Relaxed point defects in ZrGe2O6 (P42/mnm)

Each is one defect in a periodic cell, named by the atoms that it adds and removes. Nearby atoms may have rearranged, and its site needn't be the most stable one. Unless it was free, the lattice is the bulk crystal's, which may come from another functional.

Zr in place of one O atom (Ge20O59Zr11, charge -2), loosely relaxed in r2SCAN:
90
Lattice="4.5836 0 -8.9835 9.1671 4.5836 0 4.5836 -9.1671 0" pbc="T T T"
O 12.284 -6.166 -8.957
O 10.668 -3.157 -8.979
O 10.686 1.386 -8.964
O 12.281 3.122 -8.96
Zr 9.124 -9.109 -8.858
Zr 13.61 -4.626 -8.918
O 9.987 -5.75 -7.795
O 8.089 -7.949 -7.557
Ge 15.76 -2.263 -7.574
Ge 11.474 -7.141 -7.512
Ge 6.937 -2.365 -7.545
Ge 11.502 -2.22 -7.519
O 5.539 -1.211 -7.51
Ge 11.45 2.293 -7.483
O 14.698 -5.525 -7.391
O 8.313 -3.541 -7.441
O 12.859 -3.53 -7.375
O 10.119 -0.945 -7.414
O 14.473 -0.943 -7.411
O 8.4 0.879 -7.373
O 12.853 0.997 -7.381
O 7.435 -5.974 -6.178
O 12.413 -5.761 -6.185
Zr 9.314 -6.931 -6.092
O 6.02 -3.306 -6.076
O 10.646 -3.089 -6.099
O 7.784 -1.351 -6.101
O 12.358 -1.258 -6.076
O 10.585 1.352 -6.051
O 12.419 3.275 -6.126
Ge 9.282 -4.324 -5.983
O 15.042 -3.285 -6.045
Ge 4.921 -0.329 -5.969
Ge 9.254 -0.036 -6.003
Ge 13.726 0.052 -5.986
Ge 13.762 -4.557 -5.95
Zr 6.816 -6.84 -4.454
Zr 11.837 -6.644 -4.483
O 5.314 -5.426 -4.481
Zr 6.983 -2.353 -4.471
O 9.973 -0.887 -4.493
O 8.341 0.791 -4.545
O 12.945 0.91 -4.495
Zr 11.535 2.41 -4.481
O 8.372 -8.179 -4.382
O 12.907 -3.77 -4.4
Zr 11.555 -2.237 -4.449
O 9.856 3.642 -4.425
O 8.476 -3.708 -4.349
O 5.333 -1.078 -4.33
O 10.065 -5.693 -4.197
Ge 4.585 -4.54 -3
Ge 9.167 0.006 -3.023
Ge 4.688 0.103 -3.005
O 10.541 1.353 -2.963
O 5.941 -7.871 -2.89
Ge 9.232 -4.666 -2.913
Ge 13.76 -4.567 -2.875
O 6.022 -3.301 -2.892
O 10.587 -3.266 -2.884
O 7.779 -1.332 -2.886
O 12.357 -1.286 -2.86
O 3.157 -1.242 -2.868
O 6.117 1.301 -2.911
O 7.736 -5.898 -2.849
O 12.361 -5.842 -2.716
O 3.685 -3.556 -1.699
O 10.02 -0.94 -1.656
O 5.465 -5.563 -1.632
O 8.254 -3.659 -1.579
O 5.514 -0.982 -1.609
O 3.769 1 -1.644
O 8.286 0.992 -1.647
Ge 6.869 -6.896 -1.512
O 10.057 -5.574 -1.478
O 12.843 -3.57 -1.513
Ge 2.266 -2.267 -1.537
Ge 6.875 -2.319 -1.499
Ge 11.398 -2.279 -1.498
Ge 6.839 2.279 -1.47
O 10.028 3.592 -1.536
O 6.202 -7.97 -0.184
Zr 4.508 -4.602 -0.059
O 10.479 -3.12 -0.076
O 12.036 -1.3 -0.055
Zr 4.562 -0.02 -0.063
Zr 9.135 0.077 -0.051
O 10.738 1.344 -0.07
O 3.124 -1.461 -0.046
O 7.685 -1.41 -0.043

Zr in place of one O atom (Ge20O59Zr11, charge +3, atomic moments summing to 0.7 μB), loosely relaxed in r2SCAN:
90
Lattice="4.5836 0 -8.9835 9.1671 4.5836 0 4.5836 -9.1671 0" pbc="T T T"
O 10.66 -3.168 -8.976
O 12.224 3.156 -8.963
O 12.184 -6.023 -8.921
Zr 4.572 0.005 -8.916
Ge 7.016 -2.305 -7.579
Ge 15.923 -2.229 -7.56
O 8.221 -8.001 -7.529
Ge 11.568 -7.102 -7.468
Ge 11.454 -2.273 -7.492
Ge 11.314 2.336 -7.525
O 14.614 -5.505 -7.417
O 8.257 -3.628 -7.399
O 12.866 -3.509 -7.385
O 5.533 -1.067 -7.38
O 10.092 -0.998 -7.395
O 14.623 -0.883 -7.355
O 8.443 0.927 -7.426
O 9.867 -5.585 -7.26
O 13.001 1.166 -7.26
O 12.4 -5.747 -6.185
O 7.824 -1.316 -6.179
O 10.594 -3.227 -6.076
O 15.125 -3.238 -6.123
O 12.288 -1.277 -6.067
O 10.588 1.297 -6.106
O 12.196 3.301 -6.112
O 7.747 -5.978 -6.03
Ge 13.738 -4.489 -6.014
Ge 9.192 -4.423 -6.002
O 6.006 -3.14 -6.015
Ge 4.697 -1.851 -5.976
Ge 13.67 -0.094 -5.973
Ge 9.242 -0.032 -6.029
Zr 9.359 -7.381 -5.949
O 9.969 -5.584 -4.596
O 5.428 -0.885 -4.594
O 13.031 1.093 -4.604
Zr 11.89 -6.608 -4.474
O 5.294 -5.384 -4.469
O 8.405 -3.762 -4.48
O 9.836 -0.965 -4.47
O 8.395 0.845 -4.536
O 9.748 3.646 -4.453
O 8.332 -8.197 -4.401
Zr 6.649 -6.907 -4.419
O 13.034 -3.622 -4.442
Zr 11.469 -2.28 -4.415
Zr 7.21 -2.116 -4.415
Zr 11.272 2.305 -4.424
Ge 4.628 0.062 -3.054
Ge 9.171 -4.686 -2.992
Ge 4.617 -4.431 -2.983
O 6.039 -3.184 -2.979
O 3.178 -1.294 -2.958
Ge 9.187 0.015 -2.962
O 6.055 1.377 -3.013
O 7.745 -5.923 -2.929
Ge 13.737 -4.511 -2.882
O 10.545 -3.303 -2.897
O 12.329 -1.221 -2.906
O 10.581 1.275 -2.868
O 5.985 -7.887 -2.829
O 7.802 -1.256 -2.761
O 12.31 -5.763 -2.739
O 5.502 -5.521 -1.671
O 8.237 -3.64 -1.655
O 5.509 -0.965 -1.704
O 10.001 -5.586 -1.565
O 3.736 -3.556 -1.585
O 10.039 -0.932 -1.57
O 3.767 0.985 -1.61
O 8.294 1.04 -1.638
O 10.041 3.597 -1.582
Ge 6.948 -6.9 -1.485
O 12.846 -3.54 -1.531
Ge 2.326 -2.257 -1.51
Ge 6.849 -2.32 -1.485
Ge 11.431 -2.25 -1.496
Ge 6.817 2.29 -1.509
O 6.12 -7.831 -0.131
Zr 4.669 -0.067 -0.082
O 2.994 -5.904 -0.026
Zr 4.661 -4.711 -0.026
Zr 9.066 -4.529 -0.014
O 10.564 -3.088 -0.038
O 3.12 -1.401 -0.048
O 7.647 -1.388 0.001
Zr 9.115 0.098 -0.021
O 6.155 1.355 -0.007
O 10.702 1.431 -0.025

Zr in place of one O atom (Ge20O59Zr11, charge +1, atomic moments summing to 0.7 μB), loosely relaxed in r2SCAN:
90
Lattice="4.5836 0 -8.9835 9.1671 4.5836 0 4.5836 -9.1671 0" pbc="T T T"
O 12.683 -6.249 -8.968
O 7.635 -5.878 -8.981
Zr 8.897 -3.953 -8.981
O 15.21 -3.043 -8.974
O 10.58 -2.87 -8.976
O 7.897 -1.781 -8.97
O 12.367 -1.444 -8.972
Zr 9.471 -0.352 -8.974
Zr 13.786 0.04 -8.972
O 14.92 1.868 -8.981
Zr 13.792 4.035 -8.972
O 8.419 -8.142 -7.558
O 9.835 -5.294 -7.603
Ge 11.698 -7.196 -7.51
Ge 15.981 -2.253 -7.465
Ge 11.37 2.214 -7.47
O 12.821 -3.695 -7.436
Ge 11.585 -2.313 -7.435
Ge 6.851 -2.206 -7.359
O 14.694 -0.843 -7.35
O 8.39 0.667 -7.423
O 12.758 0.904 -7.382
O 14.735 -5.497 -7.333
O 5.699 -0.754 -7.296
O 7.989 -3.656 -7.22
O 10.259 -0.957 -7.227
O 12.429 -6.024 -6.243
O 12.458 3.271 -6.227
O 7.81 -6.016 -6.111
O 10.483 -3.245 -6.14
O 15.095 -3.214 -6.109
O 5.803 -3.115 -6.074
Ge 9.119 -4.627 -6.016
Ge 13.75 -4.598 -6.014
O 7.869 -1.408 -5.985
O 12.49 -1.444 -6.013
Ge 13.706 0.026 -5.952
Ge 4.627 0.13 -5.968
O 10.531 1.38 -6.033
Ge 9.22 -0.032 -5.916
O 5.949 1.385 -5.839
Zr 11.569 2.466 -4.554
O 8.26 -8.395 -4.481
Zr 11.61 -6.705 -4.525
O 10.019 -5.377 -4.526
O 5.457 -5.295 -4.462
O 12.702 -3.97 -4.55
O 8.281 -3.834 -4.476
Zr 11.368 -2.374 -4.5
O 5.379 -0.873 -4.521
O 8.333 0.834 -4.498
O 12.846 0.823 -4.475
O 9.918 3.7 -4.528
Zr 6.845 -6.837 -4.439
Zr 6.814 -2.356 -4.44
O 10.046 -0.811 -4.44
O 5.725 -7.811 -3.204
Ge 4.502 -4.598 -2.982
Ge 9.153 -4.623 -3.007
Ge 13.703 -4.555 -3.028
Ge 4.682 0.001 -3.048
Ge 9.171 0.065 -3.01
O 5.97 1.39 -2.984
O 10.422 1.497 -2.983
O 12.402 -1.454 -2.924
O 3.285 -1.377 -2.884
O 7.906 -1.403 -2.929
O 7.855 -6.024 -2.843
O 12.431 -5.925 -2.756
O 5.912 -3.224 -2.818
O 10.512 -3.229 -2.83
O 10.123 -5.522 -1.678
O 3.38 -3.67 -1.744
O 5.685 -0.94 -1.732
O 10.237 3.814 -1.688
O 8.233 -3.708 -1.564
Ge 2.209 -2.245 -1.616
O 10.136 -0.827 -1.607
O 3.853 0.713 -1.554
O 8.198 0.918 -1.587
Ge 7.012 -2.303 -1.53
Ge 11.415 -2.24 -1.5
Ge 6.787 2.202 -1.532
Ge 7.236 -7.092 -1.41
O 5.24 -5.269 -1.414
O 12.938 -3.571 -1.402
Zr 4.991 -6.837 -0.05
Zr 9.29 -4.661 -0.011
O 6.024 1.355 -0.001
O 7.458 3.14 -0.01

Zr in place of one O atom (Ge20O59Zr11, charge +5, atomic moments summing to 0.6 μB), loosely relaxed in r2SCAN:
90
Lattice="4.5836 0 -8.9835 9.1671 4.5836 0 4.5836 -9.1671 0" pbc="T T T"
O 10.39 -2.783 -8.969
O 12.491 -1.78 -8.966
O 15.039 1.559 -8.979
O 12.401 -6.156 -8.868
O 15.277 -3.121 -8.928
O 12.209 2.996 -8.93
O 10.322 1.546 -8.774
Ge 6.794 -2.311 -7.473
Ge 16.09 -2.192 -7.49
Ge 8.943 2.317 -7.533
O 8.501 -8.051 -7.388
Zr 10.69 -7.224 -7.384
O 9.978 -5.385 -7.381
O 14.546 -5.368 -7.37
O 8.124 -3.632 -7.389
Ge 11.438 -2.277 -7.404
O 5.58 -0.759 -7.353
O 8.125 0.697 -7.406
O 12.728 0.732 -7.392
Ge 11.639 2.126 -7.441
O 10.166 -0.86 -7.258
O 14.686 -0.916 -7.345
O 12.695 -3.719 -7.243
O 12.291 -6.285 -6.24
O 10.271 1.57 -6.226
O 7.818 -5.893 -6.124
O 5.785 -3.164 -6.137
O 10.426 -3.151 -6.055
O 15.219 -3.158 -6.082
O 12.349 3.194 -6.116
Ge 9.093 -4.474 -5.99
O 7.761 -1.472 -6.042
O 12.431 -1.448 -6.032
Ge 13.717 -0.056 -5.964
Ge 13.857 -4.319 -5.914
Ge 9.037 -0.172 -5.919
Ge 4.505 -0.101 -5.899
O 8.271 -8.353 -4.487
Zr 6.989 -6.712 -4.459
O 10.009 -5.44 -4.55
O 5.459 -5.319 -4.463
O 12.819 -3.799 -4.466
Zr 6.734 -2.424 -4.472
O 9.99 -0.735 -4.458
O 8.193 0.789 -4.516
O 12.816 0.782 -4.514
O 9.884 3.742 -4.524
O 8.259 -3.852 -4.444
Zr 11.375 -2.26 -4.435
O 5.383 -0.839 -4.444
Zr 11.387 2.264 -4.415
Zr 11.679 -6.638 -4.318
O 5.963 -7.754 -2.964
Ge 4.543 -4.605 -2.976
Ge 9.21 -4.637 -2.985
Ge 13.805 -4.464 -2.984
Ge 9.027 -0.004 -2.974
Ge 4.568 0.079 -3.003
O 10.496 -3.241 -2.851
O 3.185 -1.392 -2.91
O 7.806 -1.428 -2.95
O 12.425 -1.395 -2.885
O 10.346 1.397 -2.878
O 5.895 1.487 -2.928
O 7.905 -6.02 -2.806
O 5.811 -3.189 -2.826
O 12.41 -5.898 -2.684
O 8.095 -3.71 -1.713
O 10.091 -0.942 -1.655
O 5.634 -0.839 -1.713
O 3.507 -3.673 -1.638
O 12.81 -3.631 -1.579
O 10.113 3.697 -1.647
Ge 6.95 -6.94 -1.494
O 5.576 -5.476 -1.529
O 10.055 -5.439 -1.467
Ge 2.192 -2.304 -1.517
Ge 6.869 -2.273 -1.544
Ge 11.495 -2.283 -1.49
O 3.69 0.835 -1.528
O 8.047 0.845 -1.496
Ge 6.693 2.283 -1.438
O 5.952 -7.821 -0.243
Zr 4.525 -4.464 -0.061
Zr 9.069 4.42 -0.083
O 3.076 -5.954 -0.02
Zr 8.999 -4.212 -0.037
O 3.05 -1.525 -0.005
Zr 4.679 -0.41 -0.043
Zr 9.239 -0.104 -0.04

Zr in place of one O atom (Ge20O59Zr11, charge -1, atomic moments summing to 0.7 μB), loosely relaxed in r2SCAN:
90
Lattice="4.5836 0 -8.9835 9.1671 4.5836 0 4.5836 -9.1671 0" pbc="T T T"
O 12.278 -6.156 -8.953
O 10.677 -3.163 -8.98
O 10.682 1.375 -8.961
O 12.252 3.126 -8.961
Zr 13.626 -4.612 -8.936
Zr 18.272 -4.541 -8.916
O 9.971 -5.746 -7.77
Ge 15.807 -2.279 -7.564
O 8.167 -7.958 -7.544
Ge 11.512 -7.129 -7.505
Ge 6.91 -2.341 -7.548
Ge 11.505 -2.222 -7.521
O 5.508 -1.17 -7.529
Ge 11.434 2.282 -7.478
O 14.669 -5.551 -7.392
O 8.296 -3.521 -7.449
O 12.865 -3.539 -7.376
O 10.112 -0.957 -7.413
O 14.51 -0.956 -7.406
O 8.413 0.887 -7.372
O 12.854 0.999 -7.385
O 12.381 -5.762 -6.173
Zr 9.365 -6.884 -6.062
O 7.458 -5.992 -6.143
O 6.008 -3.285 -6.082
O 15.073 -3.313 -6.067
O 10.654 -3.087 -6.097
O 7.767 -1.339 -6.109
O 12.365 -1.259 -6.088
O 10.586 1.333 -6.051
O 12.393 3.276 -6.118
Ge 13.755 -4.562 -5.974
Ge 9.259 -4.273 -5.997
Ge 4.858 -0.313 -5.969
Ge 9.252 -0.048 -6.002
Ge 13.731 0.052 -5.995
O 5.306 -5.432 -4.484
Zr 6.969 -2.334 -4.47
O 9.968 -0.897 -4.489
O 8.338 0.779 -4.54
O 12.946 0.907 -4.497
Zr 11.514 2.383 -4.474
O 8.392 -8.127 -4.38
Zr 6.767 -6.868 -4.437
Zr 11.894 -6.64 -4.435
O 12.934 -3.752 -4.415
Zr 11.568 -2.222 -4.446
O 9.793 3.594 -4.433
O 8.472 -3.695 -4.35
O 5.321 -1.052 -4.332
O 10.088 -5.701 -4.22
Ge 4.587 -4.535 -2.998
Ge 9.166 -0.011 -3.012
Ge 4.676 0.111 -2.998
O 10.537 1.337 -2.952
O 5.951 -7.893 -2.88
O 7.73 -5.895 -2.87
Ge 9.238 -4.668 -2.933
Ge 13.762 -4.566 -2.893
O 6.022 -3.3 -2.898
O 10.596 -3.273 -2.889
O 7.776 -1.331 -2.882
O 3.146 -1.231 -2.88
O 6.125 1.3 -2.922
O 12.356 -1.279 -2.847
O 12.358 -5.826 -2.69
O 3.685 -3.55 -1.697
O 5.467 -5.569 -1.63
O 8.267 -3.657 -1.595
O 5.511 -0.985 -1.617
O 10.02 -0.956 -1.642
O 3.768 1.009 -1.633
O 8.286 0.992 -1.641
O 10.023 3.588 -1.551
Ge 6.875 -6.892 -1.503
O 10.045 -5.583 -1.495
O 12.852 -3.562 -1.537
Ge 2.267 -2.269 -1.54
Ge 6.875 -2.321 -1.5
Ge 11.4 -2.277 -1.497
Ge 6.821 2.261 -1.462
O 6.199 -7.961 -0.161
Zr 4.515 -4.593 -0.061
O 10.529 -3.15 -0.058
O 3.104 -1.45 -0.051
Zr 4.568 -0.038 -0.062
O 10.729 1.355 -0.069
O 7.688 -1.416 -0.045
O 12.055 -1.314 -0.042
Zr 9.139 0.067 -0.043

Ge in place of one O atom (Ge21O59Zr10, charge +2), loosely relaxed in r2SCAN:
90
Lattice="4.5836 0 -8.9835 9.1671 4.5836 0 4.5836 -9.1671 0" pbc="T T T"
O 10.624 -3.107 -8.964
O 7.673 -1.449 -8.971
O 10.597 1.442 -8.979
O 15.139 1.548 -8.974
O 12.275 3.1 -8.977
O 8.254 -7.969 -7.738
Ge 15.916 -2.22 -7.594
Ge 11.721 -7.001 -7.547
Ge 6.852 -2.26 -7.465
Ge 11.511 -2.29 -7.486
Ge 11.426 2.253 -7.493
O 14.705 -5.519 -7.408
O 8.162 -3.616 -7.366
O 12.839 -3.646 -7.386
O 14.694 -0.858 -7.358
O 8.33 0.825 -7.389
O 12.793 0.924 -7.392
O 9.903 -5.435 -7.328
O 10.148 -0.959 -7.338
O 5.536 -0.85 -7.299
Ge 9.49 -7.173 -6.577
O 15.16 -3.229 -6.18
O 7.923 -6.099 -6.105
O 12.477 -5.927 -6.114
O 5.888 -3.165 -6.079
O 10.559 -3.179 -6.079
O 7.826 -1.377 -6.064
O 12.426 -1.357 -6.105
O 10.516 1.355 -6.077
O 12.334 3.191 -6.089
Ge 13.797 -4.57 -6.013
Ge 9.163 -4.364 -5.984
Ge 9.205 -0.041 -5.972
Ge 13.723 0.045 -5.987
Ge 4.497 -0.217 -5.781
O 9.991 -5.463 -4.596
Zr 6.786 -6.937 -4.471
O 5.425 -5.387 -4.512
O 8.327 -3.774 -4.47
O 12.956 -3.721 -4.51
Zr 6.868 -2.302 -4.471
Zr 11.51 -2.229 -4.477
O 10.003 -0.808 -4.471
O 8.274 0.806 -4.53
O 12.903 0.831 -4.479
O 10.005 3.792 -4.485
Zr 11.642 -6.722 -4.417
O 5.409 -0.857 -4.361
Zr 11.396 2.258 -4.429
O 8.136 -8.468 -4.315
Ge 4.602 -4.571 -2.997
Ge 9.174 -4.632 -3.006
Ge 13.759 -4.51 -2.99
Ge 9.123 -0.02 -2.995
O 5.935 1.399 -2.95
O 5.909 -7.763 -2.858
O 7.821 -5.979 -2.924
O 10.537 -3.257 -2.946
O 5.947 -3.243 -2.872
O 3.221 -1.399 -2.852
O 7.816 -1.386 -2.891
O 12.417 -1.347 -2.879
Ge 4.558 0.029 -2.918
O 10.459 1.354 -2.871
O 12.403 -5.899 -2.846
O 10.096 3.654 -1.677
O 5.528 -5.501 -1.588
O 10.105 -5.527 -1.615
O 8.233 -3.691 -1.626
O 3.62 -3.636 -1.613
O 12.81 -3.643 -1.587
O 5.563 -0.951 -1.627
O 10.071 -0.933 -1.636
O 8.183 0.927 -1.614
Ge 6.901 -6.886 -1.502
Ge 2.279 -2.29 -1.491
Ge 6.909 -2.33 -1.498
Ge 11.454 -2.291 -1.529
O 3.688 0.926 -1.526
Ge 6.824 2.261 -1.477
O 6.1 -7.776 -0.087
O 2.992 -5.899 -0.054
Zr 4.55 -4.552 -0.056
O 10.555 -3.065 -0.066
O 7.713 -6.035 -0.009
Zr 9.177 -4.574 -0.013
O 7.728 -1.476 -0.011
Zr 4.683 -0.15 -0.009
Zr 9.173 0.017 -0.033
Zr 9.246 4.468 -0.046

Ge in place of one O atom (Ge21O59Zr10, charge +4), loosely relaxed in r2SCAN:
90
Lattice="4.5836 0 -8.9835 9.1671 4.5836 0 4.5836 -9.1671 0" pbc="T T T"
O 10.66 -3.14 -8.962
O 7.681 -1.434 -8.957
O 15.205 1.509 -8.956
O 10.676 -7.676 -8.944
O 7.73 -6.053 -8.947
O 12.273 3.123 -8.937
Ge 11.763 -6.863 -7.639
Ge 6.89 -2.301 -7.47
Ge 11.525 -2.276 -7.499
Ge 15.948 -2.235 -7.525
Ge 11.383 2.231 -7.503
O 14.65 -5.538 -7.394
O 8.253 -3.654 -7.383
O 12.852 -3.657 -7.383
O 10.117 -0.963 -7.367
O 14.71 -0.887 -7.378
O 8.204 0.839 -7.387
O 12.796 0.93 -7.388
O 8.386 -8.189 -7.261
O 10.059 -5.572 -7.325
O 5.519 -0.89 -7.282
Ge 9.482 -7.028 -6.182
O 12.383 -5.974 -6.164
O 7.918 -6.017 -6.084
O 5.924 -3.203 -6.097
O 10.617 -3.167 -6.081
O 15.162 -3.237 -6.142
O 7.834 -1.412 -6.068
O 12.436 -1.354 -6.119
O 10.463 1.313 -6.138
Ge 13.79 -4.579 -6.017
Ge 9.235 -4.311 -5.976
Ge 9.165 -0.068 -5.992
Ge 13.729 0.035 -6.004
O 12.208 3.091 -6.044
Ge 4.402 -0.427 -5.911
O 8.357 -8.334 -4.603
O 10.026 -5.451 -4.613
Zr 6.743 -6.903 -4.451
O 5.428 -5.383 -4.519
O 8.381 -3.741 -4.471
O 12.989 -3.731 -4.504
Zr 6.866 -2.335 -4.463
Zr 11.554 -2.208 -4.459
O 5.4 -0.869 -4.469
O 10.051 -0.775 -4.463
O 8.325 0.8 -4.51
O 12.905 0.812 -4.479
O 9.886 3.654 -4.493
Zr 11.272 2.078 -4.418
Zr 7.141 2.427 -4.377
O 7.848 -5.978 -2.966
Ge 4.611 -4.558 -2.989
Ge 9.202 -4.613 -3.007
Ge 13.781 -4.559 -2.979
O 3.183 -1.368 -2.961
Ge 9.137 -0.071 -2.959
Ge 4.577 0.018 -3.005
O 5.953 1.398 -2.982
O 5.979 -7.847 -2.87
O 10.588 -3.258 -2.932
O 5.961 -3.249 -2.868
O 7.812 -1.384 -2.897
O 12.42 -5.891 -2.774
O 12.437 -1.335 -2.842
O 10.469 1.319 -2.757
O 5.529 -0.953 -1.66
O 5.561 -5.537 -1.619
O 10.114 -5.525 -1.625
O 8.268 -3.663 -1.635
O 3.669 -3.628 -1.582
O 12.877 -3.622 -1.578
O 10.098 -0.986 -1.57
O 3.676 0.915 -1.605
O 8.177 0.914 -1.606
O 10.13 3.672 -1.6
Ge 6.936 -6.885 -1.529
Ge 2.321 -2.265 -1.48
Ge 6.911 -2.323 -1.493
Ge 11.489 -2.301 -1.501
Ge 6.83 2.269 -1.472
O 7.787 -6.012 -0.106
Zr 4.608 -4.596 -0.058
Zr 9.217 -4.526 -0.032
O 10.715 -3.16 -0.003
O 7.721 -1.459 -0.018
Zr 0.048 -0.052 -0.031
Zr 4.671 -0.13 -0.032
Zr 9.166 0.053 -0.022
O 5.997 1.457 -0.014

Ge in place of one O atom (Ge21O59Zr10, charge +6), loosely relaxed in r2SCAN:
90
Lattice="4.5836 0 -8.9835 9.1671 4.5836 0 4.5836 -9.1671 0" pbc="T T T"
O 10.622 -3.128 -8.951
O 12.156 3.266 -8.955
Zr 9.17 -9.069 -8.934
O 7.721 -6.084 -8.919
Ge 11.598 -6.759 -7.67
O 5.588 -1.25 -7.735
Ge 7.018 -2.433 -7.605
Ge 15.748 -2.045 -7.566
Ge 11.479 -2.228 -7.505
Ge 11.338 2.299 -7.522
O 10.036 -5.685 -7.397
O 14.575 -5.55 -7.383
O 8.259 -3.788 -7.35
O 12.853 -3.577 -7.389
O 10.06 -0.948 -7.388
O 14.597 -0.719 -7.352
O 8.1 0.938 -7.362
O 12.766 1.039 -7.402
O 4.939 0.75 -6.718
O 15.202 -3.3 -6.268
O 12.298 -5.888 -6.174
O 7.78 -1.401 -6.188
O 7.716 -6.135 -6.115
Ge 9.38 -4.481 -6.08
O 10.68 -3.258 -6.081
O 12.342 -1.281 -6.108
Ge 4.896 -1.125 -6.092
O 10.463 1.357 -6.103
O 12.299 3.248 -6.13
Ge 13.715 -4.556 -6.049
O 5.759 -2.945 -6.012
Ge 9.18 -0.031 -6.022
Ge 13.59 0.134 -5.994
Ge 8.993 -7.25 -5.54
O 9.978 -5.902 -4.85
O 5.361 -5.254 -4.566
O 8.506 -3.882 -4.557
Zr 6.322 -6.973 -4.455
O 13.291 -3.468 -4.505
O 9.916 -0.923 -4.499
O 8.299 0.726 -4.531
O 12.82 0.917 -4.485
Zr 11.327 2.327 -4.456
O 9.602 3.555 -4.454
Zr 7.153 -2.27 -4.432
Zr 11.527 -2.216 -4.444
O 5.495 -0.817 -4.439
Zr 7.35 2.437 -4.355
O 8.174 -8.222 -4.324
O 7.701 -5.925 -3.05
Ge 4.597 -4.437 -3.03
O 10.552 -3.316 -2.958
O 6.002 -3.178 -2.956
Ge 9.209 -0.044 -2.976
Ge 4.606 0.07 -2.981
O 6.002 1.431 -3.012
Ge 9.037 -4.595 -2.921
Ge 13.746 -4.548 -2.874
O 3.146 -1.28 -2.926
O 12.371 -1.289 -2.87
O 10.509 1.336 -2.891
O 5.994 -7.935 -2.771
O 7.807 -1.314 -2.82
O 12.285 -5.714 -2.746
O 5.509 -5.52 -1.714
O 8.233 1.062 -1.691
Ge 6.955 -6.837 -1.57
O 9.97 -5.542 -1.632
O 3.708 -3.605 -1.64
O 8.206 -3.601 -1.613
O 12.854 -3.554 -1.556
O 10.062 -0.963 -1.566
O 5.493 -0.896 -1.624
O 3.724 1.013 -1.59
Ge 2.311 -2.301 -1.515
Ge 6.811 -2.261 -1.475
Ge 11.447 -2.258 -1.524
Ge 6.767 2.338 -1.484
O 10.033 3.638 -1.48
O 6.093 -7.648 -0.059
O 7.692 -5.907 -0.115
Zr 4.629 -4.646 -0.118
O 3.207 -1.547 -0.06
Zr 9.035 0.169 -0.081
O 10.79 1.264 -0.073
Zr 9.178 -4.487 -0.016
O 10.656 -3.095 -0.01
O 7.686 -1.419 -0.013
Zr 4.549 -0.018 -0.012
O 6.043 1.436 -0.026

Ge in place of one O atom (Ge21O59Zr10, charge -2), loosely relaxed in r2SCAN:
90
Lattice="4.5836 0 -8.9835 9.1671 4.5836 0 4.5836 -9.1671 0" pbc="T T T"
Zr 9.195 -4.586 -8.976
O 7.686 -1.492 -8.963
O 12.256 -1.446 -8.966
Zr 13.823 -4.552 -8.945
O 10.602 -3.082 -8.94
O 10.717 1.275 -8.891
O 8.392 -7.817 -7.594
Ge 11.705 -7.042 -7.554
O 5.444 -1.158 -7.614
Ge 6.858 -2.336 -7.472
Ge 15.989 -2.133 -7.532
Ge 11.386 2.229 -7.491
O 14.561 -5.614 -7.382
O 12.789 -3.647 -7.371
Ge 11.476 -2.294 -7.444
O 14.645 -0.878 -7.395
O 8.464 0.914 -7.402
O 8.239 -3.542 -7.339
O 10.095 -0.973 -7.319
O 12.87 0.985 -7.34
O 9.863 -5.402 -7.235
Ge 9.674 -7.199 -6.304
O 15.172 -3.258 -6.262
O 12.236 3.306 -6.285
O 12.401 -1.327 -6.117
O 7.691 -1.228 -6.089
O 7.731 -5.877 -6.012
Ge 13.725 -4.64 -5.971
O 5.974 -3.216 -6.023
O 10.552 -3.176 -6.022
Ge 13.789 0.028 -5.966
O 10.625 1.36 -5.998
O 12.392 -5.925 -5.945
Ge 9.081 -4.364 -5.883
Ge 4.634 -0.381 -5.926
Ge 9.278 0.052 -5.943
Zr 6.745 -7.031 -4.536
O 5.394 -5.448 -4.479
O 13.161 -3.547 -4.536
Zr 11.562 -2.251 -4.457
O 10.01 -0.86 -4.485
O 12.858 0.727 -4.478
O 8.425 0.893 -4.504
Zr 11.698 2.446 -4.462
O 10.117 3.818 -4.513
O 9.949 -5.249 -4.416
O 8.238 -3.555 -4.448
Zr 6.789 -1.991 -4.423
O 4.738 -1.528 -4.422
O 3.447 0.584 -4.373
Zr 6.853 2.302 -4.264
O 6.003 0.487 -3.808
O 7.76 -5.936 -2.968
O 12.456 -5.675 -3.049
Ge 4.629 -4.562 -2.979
Ge 9.059 -4.468 -2.995
Ge 13.824 -4.542 -3.01
Ge 4.479 -0.094 -3.017
Ge 9.273 0.034 -3.008
O 10.627 1.363 -2.955
O 5.998 -3.258 -2.898
O 10.526 -3.139 -2.899
O 12.413 -1.303 -2.852
O 5.984 -7.819 -2.819
O 7.858 -1.359 -2.835
O 3.082 -1.302 -2.669
O 8.375 0.958 -1.682
O 5.535 -5.518 -1.566
O 9.953 -5.344 -1.624
O 3.71 -3.614 -1.593
O 12.842 -3.554 -1.6
O 5.533 -0.997 -1.649
O 10.103 -0.911 -1.588
O 3.894 1.021 -1.623
O 9.999 3.572 -1.582
Ge 6.961 -6.865 -1.53
O 8.191 -3.618 -1.549
Ge 2.228 -2.365 -1.456
Ge 6.889 -2.321 -1.484
Ge 11.449 -2.23 -1.507
Ge 6.719 2.281 -1.526
O 6.215 -7.885 -0.19
O 7.713 -6.019 -0.007
O 3.023 -5.862 -0.034
Zr 13.716 -4.578 -0.048
O 10.658 -3.071 -0.01
Zr 4.644 -0.166 -0.034
Zr 9.044 0.086 -0.03
O 10.694 1.326 -0.003
O 7.521 3.19 -0.038
